Relaxed crystal structures

Zr2Be2SiB (Pmmn), relaxed in r2SCAN:
{"group": "Pmmn", "origin": 2, "cell": {"a": 7.161, "b": 3.548, "c": 6.203}, "sites": [["Zr", "4f", 0.0019, 0.25, 0.2348], ["Si", "2a", 0.25, 0.25, 0.5829], ["Be", "2a", 0.25, 0.25, 0.9316], ["B", "2b", 0.25, 0.75, 0.0776], ["Be", "2b", 0.25, 0.75, 0.3898]]}

Zr2Be3Si (Pmmn), relaxed in r2SCAN:
{"group": "Pmmn", "origin": 2, "cell": {"a": 7.057, "b": 3.714, "c": 6.457}, "sites": [["Zr", "4f", 0.0004, 0.25, 0.2479], ["Si", "2a", 0.25, 0.25, 0.5844], ["Be", "2a", 0.25, 0.25, 0.9234], ["Be", "2b", 0.25, 0.75, 0.0824], ["Be", "2b", 0.25, 0.75, 0.4075]]}

Zr2Be2SiB (Pmmm), no spin, relaxed in r2SCAN:
{"group": "Pmmm", "cell": {"a": 12.397, "b": 3.58, "c": 3.561}, "sites": [["B", "2i", 0.0718, 0, 0], ["Be", "2j", 0.1496, 0, 0.5], ["Si", "2j", 0.3244, 0, 0.5], ["Be", "2i", 0.417, 0, 0], ["Zr", "1g", 0, 0.5, 0.5], ["Zr", "1h", 0.5, 0.5, 0.5], ["Zr", "2k", 0.2321, 0.5, 0]]}

Zr2Be2SiB (Cmmm), no spin, relaxed in r2SCAN:
{"group": "Cmmm", "cell": {"a": 12.366, "b": 7.196, "c": 3.558}, "sites": [["B", "4g", 0.0739, 0, 0], ["Be", "4h", 0.1551, 0, 0.5], ["Si", "4h", 0.3309, 0, 0.5], ["Be", "4g", 0.4204, 0, 0], ["Zr", "4j", 0, 0.2406, 0.5], ["Zr", "4e", 0.25, 0.25, 0]]}

ZrBeSi (P-6m2), no spin, relaxed in r2SCAN:
{"group": "P-6m2", "cell": {"a": 3.731, "c": 3.622}, "sites": [["Zr", "1a", 0, 0, 0], ["Be", "1d", "1/3", "2/3", 0.5], ["Si", "1f", "2/3", "1/3", 0.5]]}

Zr3Be3Si2B (P-62m), relaxed in r2SCAN:
{"group": "P-62m", "cell": {"a": 6.262, "c": 3.61}, "sites": [["Zr", "3f", 0.6797, 0, 0], ["Be", "3g", 0.3093, 0, 0.5], ["B", "1b", 0, 0, 0.5], ["Si", "2d", "1/3", "2/3", 0.5]]}

ZrBeSi (P-6m2), relaxed in r2SCAN:
{"group": "P-6m2", "cell": {"a": 3.731, "c": 3.622}, "sites": [["Zr", "1a", 0, 0, 0], ["Be", "1d", "1/3", "2/3", 0.5], ["Si", "1f", "2/3", "1/3", 0.5]]}
